Relaxed crystal structures

Bi3OSe3 (P63/m), relaxed in r2SCAN+rVV10:
{"group": "P6_3/m", "cell": {"a": 8.613, "c": 6.11}, "sites": [["Bi", "6h", 0.0942, 0.3957, 0.25], ["O", "2c", "1/3", "2/3", 0.25], ["Se", "6h", 0.374, 0.3043, 0.25]]}

NdNiBi (F-43m), relaxed in r2SCAN+rVV10:
{"group": "F-43m", "cell": {"a": 6.568}, "sites": [["Nd", "4a", 0, 0, 0], ["Ni", "4c", 0.25, 0.25, 0.25], ["Bi", "4b", 0.5, 0.5, 0.5]]}

Nd2BiSb (R-3m), relaxed in r2SCAN+rVV10:
{"group": "R-3m", "cell": {"a": 4.544, "c": 22.266}, "sites": [["Nd", "6c", 0, 0, 0.2484], ["Bi", "3a", 0, 0, 0], ["Sb", "3b", 0, 0, 0.5]]}

La2ZnSnBi3 (P-4m2), relaxed in r2SCAN+rVV10:
{"group": "P-4m2", "cell": {"a": 4.546, "c": 10.133}, "sites": [["La", "2g", 0, 0.5, 0.2414], ["Zn", "1a", 0, 0, 0], ["Sn", "1c", 0.5, 0.5, 0.5], ["Bi", "1d", 0, 0, 0.5], ["Bi", "2g", 0, 0.5, 0.8461]]}

La2ZnSnBi3 (P-4m2), relaxed in PBEsol:
{"group": "P-4m2", "cell": {"a": 4.544, "c": 9.823}, "sites": [["La", "2g", 0, 0.5, 0.2384], ["Zn", "1a", 0, 0, 0], ["Sn", "1c", 0.5, 0.5, 0.5], ["Bi", "1d", 0, 0, 0.5], ["Bi", "2g", 0, 0.5, 0.8393]]}

In2BiTe (P-3m1), no spin, relaxed in r2SCAN+rVV10:
{"group": "P-3m1", "cell": {"a": 4.576, "c": 16.453}, "sites": [["In", "2c", 0, 0, 0.0851], ["Bi", "2d", "1/3", "2/3", 0.1527], ["In", "2d", "1/3", "2/3", 0.3262], ["Te", "2d", "1/3", "2/3", 0.5995]]}
